Relaxed structures from a DFT study of H2O2 adsorbed on Rh(111) precovered with 6.0 CH3C per nm²

They can include metastable forms and reference structures, such as a clean host or a free molecule. Learned potentials proposed many of the starting structures, and made any amorphous part.

A slab (C12H20O2Rh64), relaxed in rev-vdW-DF2 with the first 32 atoms held:
98
Lattice="10.7803 0 0 -5.3901 9.336 0 0 0 22.5" pbc="T T F"
Rh 0 1.556 6
Rh 2.695 1.556 6
Rh 5.39 1.556 6
Rh 8.085 1.556 6
Rh -1.347 3.89 6
Rh 1.347 3.89 6
Rh 4.043 3.89 6
Rh 6.738 3.89 6
Rh -2.695 6.224 6
Rh 0 6.224 6
Rh 2.695 6.224 6
Rh 5.39 6.224 6
Rh -4.043 8.558 6
Rh -1.348 8.558 6
Rh 1.348 8.558 6
Rh 4.043 8.558 6
Rh 1.347 0.778 8.2
Rh 4.043 0.778 8.2
Rh 6.738 0.778 8.2
Rh 9.433 0.778 8.2
Rh 0 3.112 8.2
Rh 2.695 3.112 8.2
Rh 5.39 3.112 8.2
Rh 8.085 3.112 8.2
Rh -1.347 5.446 8.2
Rh 1.347 5.446 8.2
Rh 4.043 5.446 8.2
Rh 6.738 5.446 8.2
Rh -2.695 7.78 8.2
Rh 0 7.78 8.2
Rh 2.695 7.78 8.2
Rh 5.39 7.78 8.2
Rh 0.004 0 10.347
Rh -1.343 2.332 10.347
Rh 4.036 7.007 10.346
Rh -2.7 9.33 10.347
Rh 5.387 0.004 10.37
Rh 1.339 2.336 10.381
Rh 4.03 2.337 10.363
Rh 6.737 2.325 10.366
Rh -0.012 4.677 10.379
Rh 2.698 4.664 10.37
Rh 5.4 4.674 10.362
Rh 8.083 4.664 10.376
Rh -4.037 7.004 10.387
Rh -1.342 7.004 10.376
Rh 1.347 6.999 10.36
Rh 2.694 9.331 10.387
Rh -0.062 1.538 12.604
Rh 5.446 1.585 12.631
Rh 4.023 3.826 12.629
Rh -1.329 3.886 12.648
Rh 1.364 3.901 12.639
Rh 6.678 3.94 12.631
Rh -2.707 6.194 12.647
Rh 0.011 6.233 12.57
Rh 2.676 6.246 12.605
Rh -1.377 8.549 12.624
Rh 4.08 8.533 12.616
Rh -4.047 8.613 12.612
Rh 1.32 8.586 12.631
Rh 2.692 1.571 12.704
Rh 8.064 1.558 12.705
Rh 5.388 6.221 12.707
C 6.681 0.752 13.924
C -1.309 2.346 13.903
C 2.677 3.173 13.924
C 6.765 5.43 13.932
C 3.966 7.023 13.88
C -2.706 9.287 13.893
H -0.641 4.753 14.812
H -0.833 7.066 14.765
O 0.01 6.549 14.876
C 6.555 0.717 15.407
C -1.201 2.264 15.389
C 2.702 3.303 15.408
C 6.805 5.337 15.418
C 3.828 7.089 15.362
C -2.793 9.199 15.38
O -0.449 5.333 15.606
H 2.815 7.426 15.637
H 5.677 0.12 15.706
H 1.659 0.318 15.743
H 9.59 1.209 15.715
H -0.275 2.742 15.749
H 2.518 4.347 15.708
H -2.776 8.148 15.715
H 6.442 1.736 15.816
H 3.677 2.98 15.814
H 6.004 4.673 15.788
H 7.777 4.947 15.761
H 3.991 6.098 15.818
H 4.567 7.788 15.795
H 7.444 0.258 15.872
H 3.439 0.392 15.86
H 1.919 2.682 15.873
H 8.725 2.763 15.88
H 6.661 6.329 15.88

A slab (C12H20O2Rh64), relaxed in rev-vdW-DF2 with the first 32 atoms held:
98
Lattice="10.7803 0 0 -5.3901 9.336 0 0 0 22.5" pbc="T T F"
Rh 0 1.556 6
Rh 2.695 1.556 6
Rh 5.39 1.556 6
Rh 8.085 1.556 6
Rh -1.347 3.89 6
Rh 1.347 3.89 6
Rh 4.043 3.89 6
Rh 6.738 3.89 6
Rh -2.695 6.224 6
Rh 0 6.224 6
Rh 2.695 6.224 6
Rh 5.39 6.224 6
Rh -4.043 8.558 6
Rh -1.348 8.558 6
Rh 1.348 8.558 6
Rh 4.043 8.558 6
Rh 1.347 0.778 8.2
Rh 4.043 0.778 8.2
Rh 6.738 0.778 8.2
Rh 9.433 0.778 8.2
Rh 0 3.112 8.2
Rh 2.695 3.112 8.2
Rh 5.39 3.112 8.2
Rh 8.085 3.112 8.2
Rh -1.347 5.446 8.2
Rh 1.347 5.446 8.2
Rh 4.043 5.446 8.2
Rh 6.738 5.446 8.2
Rh -2.695 7.78 8.2
Rh 0 7.78 8.2
Rh 2.695 7.78 8.2
Rh 5.39 7.78 8.2
Rh 1.35 7.001 10.348
Rh 5.397 0 10.351
Rh 8.078 0 10.387
Rh 10.767 0.002 10.365
Rh -1.341 2.329 10.374
Rh 1.357 2.341 10.364
Rh 4.037 2.33 10.37
Rh 6.733 2.334 10.357
Rh -2.694 4.667 10.351
Rh -0.007 4.674 10.351
Rh 2.698 4.672 10.388
Rh 5.394 4.671 10.356
Rh -4.044 7.008 10.371
Rh -1.347 6.995 10.392
Rh 4.038 6.995 10.352
Rh -2.695 9.327 10.367
Rh 6.73 3.894 12.524
Rh -0.024 1.492 12.63
Rh 2.634 1.608 12.634
Rh 5.411 1.564 12.634
Rh -1.383 3.912 12.62
Rh 4.041 3.864 12.637
Rh -2.73 6.243 12.648
Rh 0.035 6.195 12.621
Rh 5.374 6.201 12.629
Rh 2.693 6.277 12.614
Rh 1.287 8.542 12.608
Rh -3.986 8.585 12.633
Rh 8.097 1.578 12.655
Rh 1.344 3.885 12.713
Rh -1.368 8.559 12.702
Rh 4.04 8.573 12.705
C 5.425 0.033 13.889
C 9.416 0.835 13.931
C 2.741 3.104 13.927
C -0.079 4.685 13.887
C 4.044 6.946 13.889
C -2.745 7.76 13.929
H 6.907 2.852 14.911
H 6.524 4.936 14.91
C 5.534 0.046 15.374
C 9.467 0.941 15.416
C 2.862 3.045 15.409
C -0.208 4.745 15.37
C 3.989 6.832 15.374
C -2.849 7.748 15.414
H 6.442 0.578 15.7
H 9.332 1.986 15.739
H 3.891 2.776 15.701
H -1.24 5.011 15.657
H 4.115 5.784 15.691
H -3.748 7.202 15.743
H 4.668 0.553 15.831
H 10.435 0.575 15.801
H 2.159 2.305 15.832
O 6.497 3.195 15.752
H 0.025 3.765 15.821
O 6.936 4.594 15.75
H 0.491 5.488 15.794
H 3.022 7.204 15.757
H 4.792 7.424 15.845
H 0.186 8.351 15.767
H -2.903 8.778 15.808
H 8.668 0.341 15.883
H 2.632 4.025 15.859
H -1.976 7.251 15.868

A slab (C12H20O2Rh64), relaxed in rev-vdW-DF2 with the first 32 atoms held:
98
Lattice="10.7803 0 0 -5.3901 9.336 0 0 0 22.5" pbc="T T F"
Rh 0 1.556 6
Rh 2.695 1.556 6
Rh 5.39 1.556 6
Rh 8.085 1.556 6
Rh -1.347 3.89 6
Rh 1.347 3.89 6
Rh 4.043 3.89 6
Rh 6.738 3.89 6
Rh -2.695 6.224 6
Rh 0 6.224 6
Rh 2.695 6.224 6
Rh 5.39 6.224 6
Rh -4.043 8.558 6
Rh -1.348 8.558 6
Rh 1.348 8.558 6
Rh 4.043 8.558 6
Rh 1.347 0.778 8.2
Rh 4.043 0.778 8.2
Rh 6.738 0.778 8.2
Rh 9.433 0.778 8.2
Rh 0 3.112 8.2
Rh 2.695 3.112 8.2
Rh 5.39 3.112 8.2
Rh 8.085 3.112 8.2
Rh -1.347 5.446 8.2
Rh 1.347 5.446 8.2
Rh 4.043 5.446 8.2
Rh 6.738 5.446 8.2
Rh -2.695 7.78 8.2
Rh 0 7.78 8.2
Rh 2.695 7.78 8.2
Rh 5.39 7.78 8.2
Rh 1.331 2.33 10.345
Rh 5.376 4.666 10.334
Rh 2.697 0.002 10.381
Rh 5.395 0.005 10.378
Rh -1.345 2.337 10.387
Rh 4.045 2.321 10.364
Rh 6.747 2.338 10.372
Rh -2.688 4.668 10.377
Rh -0.01 4.668 10.366
Rh 2.696 4.662 10.365
Rh -4.037 7.012 10.364
Rh -1.352 6.999 10.355
Rh 1.353 7.006 10.37
Rh 4.038 7.006 10.389
Rh -5.384 9.334 10.369
Rh 2.678 9.333 10.355
Rh 4.089 3.949 12.514
Rh 0.034 1.578 12.624
Rh 5.317 1.567 12.639
Rh 1.338 3.905 12.601
Rh 6.707 3.88 12.626
Rh -2.682 6.241 12.643
Rh 0.015 6.229 12.598
Rh 2.654 6.176 12.571
Rh 5.393 6.216 12.642
Rh -4.109 8.531 12.616
Rh 1.4 8.567 12.614
Rh 2.687 1.56 12.711
Rh 8.077 1.573 12.711
Rh -1.396 3.869 12.651
Rh -1.344 8.58 12.701
Rh 4.058 8.565 12.715
C 1.286 2.407 13.895
C 8.026 3.187 13.925
C -1.318 6.942 13.878
C 5.432 7.724 13.931
C 2.659 9.316 13.935
C 4.055 0.812 13.959
H 4.14 4.948 14.735
H 1.808 5.198 14.684
O 2.476 5.879 14.988
C 4.135 0.894 15.442
C 1.157 2.466 15.379
C 7.927 3.305 15.407
C -1.226 6.828 15.363
C 5.576 7.696 15.412
C 2.572 9.244 15.416
O 3.554 5.037 15.547
H 0.236 3.006 15.658
H 7.869 4.364 15.706
H -1.2 5.769 15.667
H 6.49 7.145 15.69
H -0.301 7.305 15.73
H 2.503 8.194 15.748
H 5.024 0.363 15.818
H 7.077 0.452 15.783
H 1.106 1.453 15.815
H 4.191 1.946 15.77
H 7.015 2.804 15.775
H 2.016 2.993 15.83
H 5.648 8.719 15.821
H 3.247 0.434 15.911
H 8.853 0.364 15.884
H 8.796 2.845 15.909
H 4.722 7.185 15.886
H -2.084 7.314 15.858

A slab (C12H20O2Rh64), relaxed in rev-vdW-DF2 with the first 32 atoms held:
98
Lattice="10.7803 0 0 -5.3901 9.336 0 0 0 22.5" pbc="T T F"
Rh 0 1.556 6
Rh 2.695 1.556 6
Rh 5.39 1.556 6
Rh 8.085 1.556 6
Rh -1.347 3.89 6
Rh 1.347 3.89 6
Rh 4.043 3.89 6
Rh 6.738 3.89 6
Rh -2.695 6.224 6
Rh 0 6.224 6
Rh 2.695 6.224 6
Rh 5.39 6.224 6
Rh -4.043 8.558 6
Rh -1.348 8.558 6
Rh 1.348 8.558 6
Rh 4.043 8.558 6
Rh 1.347 0.778 8.2
Rh 4.043 0.778 8.2
Rh 6.738 0.778 8.2
Rh 9.433 0.778 8.2
Rh 0 3.112 8.2
Rh 2.695 3.112 8.2
Rh 5.39 3.112 8.2
Rh 8.085 3.112 8.2
Rh -1.347 5.446 8.2
Rh 1.347 5.446 8.2
Rh 4.043 5.446 8.2
Rh 6.738 5.446 8.2
Rh -2.695 7.78 8.2
Rh 0 7.78 8.2
Rh 2.695 7.78 8.2
Rh 5.39 7.78 8.2
Rh 8.088 -0.001 10.347
Rh 6.738 2.34 10.349
Rh 5.386 9.325 10.345
Rh 1.345 2.333 10.351
Rh 4.041 2.326 10.365
Rh 9.425 2.331 10.369
Rh 0.007 4.67 10.366
Rh 2.699 4.673 10.379
Rh 5.387 4.666 10.378
Rh 8.082 4.667 10.36
Rh -4.039 7.004 10.362
Rh -1.347 7.015 10.362
Rh 1.342 7.015 10.352
Rh 4.052 7.012 10.395
Rh -2.704 9.325 10.392
Rh -0.004 9.333 10.389
Rh -1.329 3.933 12.526
Rh 0.001 1.595 12.593
Rh 2.726 1.598 12.62
Rh 8.061 1.552 12.6
Rh 1.32 3.849 12.564
Rh 6.765 3.874 12.622
Rh 4.008 3.956 12.633
Rh -2.676 6.218 12.598
Rh -0.015 6.228 12.629
Rh 1.379 8.539 12.617
Rh 4.019 8.631 12.606
Rh 5.378 1.567 12.711
Rh 2.704 6.237 12.719
Rh 5.397 6.195 12.729
Rh -1.353 8.61 12.651
Rh -4.079 8.549 12.763
C 10.669 0.122 13.887
C 3.979 0.801 13.926
C 6.802 2.362 13.887
C -3.935 6.918 13.932
C 1.281 7.042 13.895
C 4.028 5.404 13.971
H 0.82 2.667 14.674
H -0.491 4.586 14.744
O 1.102 3.552 15.043
C 10.463 0.207 15.364
C 3.854 0.816 15.41
C 6.961 2.393 15.369
C 4.009 5.257 15.449
C -3.71 6.771 15.399
C 1.195 7.173 15.377
H 9.755 1.019 15.6
H 7.888 2.925 15.646
O -0.171 4.089 15.556
H 2.957 0.259 15.729
H 7.212 5.707 15.655
H -2.797 7.313 15.7
H 0.252 7.671 15.658
H 7.016 1.367 15.774
H 3.76 1.851 15.782
H 3.125 4.679 15.767
H 4.915 4.735 15.799
H 2.036 7.776 15.763
H 4.654 8.604 15.765
H 0.63 0.413 15.894
H 4.734 0.355 15.891
H 6.107 2.901 15.85
H 1.209 6.186 15.867
H 3.974 6.242 15.947
H 6.227 7.156 15.993

A slab (C12H20O2Rh64), relaxed in rev-vdW-DF2 with the first 32 atoms held:
98
Lattice="10.7803 0 0 -5.3901 9.336 0 0 0 22.5" pbc="T T F"
Rh 0 1.556 6
Rh 2.695 1.556 6
Rh 5.39 1.556 6
Rh 8.085 1.556 6
Rh -1.347 3.89 6
Rh 1.347 3.89 6
Rh 4.043 3.89 6
Rh 6.738 3.89 6
Rh -2.695 6.224 6
Rh 0 6.224 6
Rh 2.695 6.224 6
Rh 5.39 6.224 6
Rh -4.043 8.558 6
Rh -1.348 8.558 6
Rh 1.348 8.558 6
Rh 4.043 8.558 6
Rh 1.347 0.778 8.2
Rh 4.043 0.778 8.2
Rh 6.738 0.778 8.2
Rh 9.433 0.778 8.2
Rh 0 3.112 8.2
Rh 2.695 3.112 8.2
Rh 5.39 3.112 8.2
Rh 8.085 3.112 8.2
Rh -1.347 5.446 8.2
Rh 1.347 5.446 8.2
Rh 4.043 5.446 8.2
Rh 6.738 5.446 8.2
Rh -2.695 7.78 8.2
Rh 0 7.78 8.2
Rh 2.695 7.78 8.2
Rh 5.39 7.78 8.2
Rh 5.386 0.013 10.348
Rh 6.739 2.333 10.344
Rh 9.428 2.324 10.348
Rh -0.003 4.668 10.337
Rh 5.39 4.676 10.35
Rh 0.004 0 10.361
Rh 2.695 0.008 10.367
Rh 8.093 0.008 10.398
Rh 1.338 2.322 10.394
Rh 4.036 2.328 10.387
Rh 2.692 4.658 10.363
Rh 8.077 4.665 10.378
Rh -4.037 6.997 10.389
Rh -1.342 7.006 10.375
Rh 1.357 7.011 10.359
Rh 4.04 7 10.376
Rh -0.01 6.174 12.526
Rh 5.421 1.538 12.611
Rh 8.057 1.631 12.606
Rh -1.338 3.935 12.594
Rh 1.37 3.937 12.625
Rh 6.698 3.882 12.598
Rh 5.401 6.206 12.623
Rh -2.668 6.26 12.573
Rh 2.649 6.288 12.628
Rh -4.035 8.563 12.608
Rh -1.358 8.569 12.63
Rh 2.684 1.604 12.655
Rh 4.019 3.896 12.7
Rh 4.041 8.528 12.729
Rh 1.349 8.568 12.722
Rh -0.043 1.55 12.759
C 5.327 0.051 13.9
C 9.315 2.462 13.88
C 2.622 3.131 13.923
C 5.429 4.689 13.885
C -5.304 9.258 13.941
C 2.673 7.73 13.968
H -1.349 5.919 14.682
O -2.329 6.016 14.847
H -2.469 7.926 14.858
C 5.278 0.214 15.382
C 9.113 2.59 15.354
C 2.487 3.147 15.406
C 5.536 4.705 15.371
C 2.647 7.568 15.446
C -5.135 9.143 15.416
H 8.403 3.406 15.564
O -2.417 7.284 15.624
H 4.359 0.747 15.678
H 6.145 0.799 15.735
H 1.579 2.605 15.716
H 6.417 5.281 15.693
H 5.829 8.095 15.701
H 1.125 0.398 15.752
H 8.7 1.662 15.784
H 5.632 3.676 15.761
H 2.408 4.183 15.778
H 4.636 5.154 15.824
H 1.763 6.982 15.754
H 3.551 7.045 15.798
H 3.356 2.675 15.896
H -0.719 2.82 15.87
H -0.115 8.573 15.893
H 10.149 0.165 15.963
H 2.601 8.545 15.958
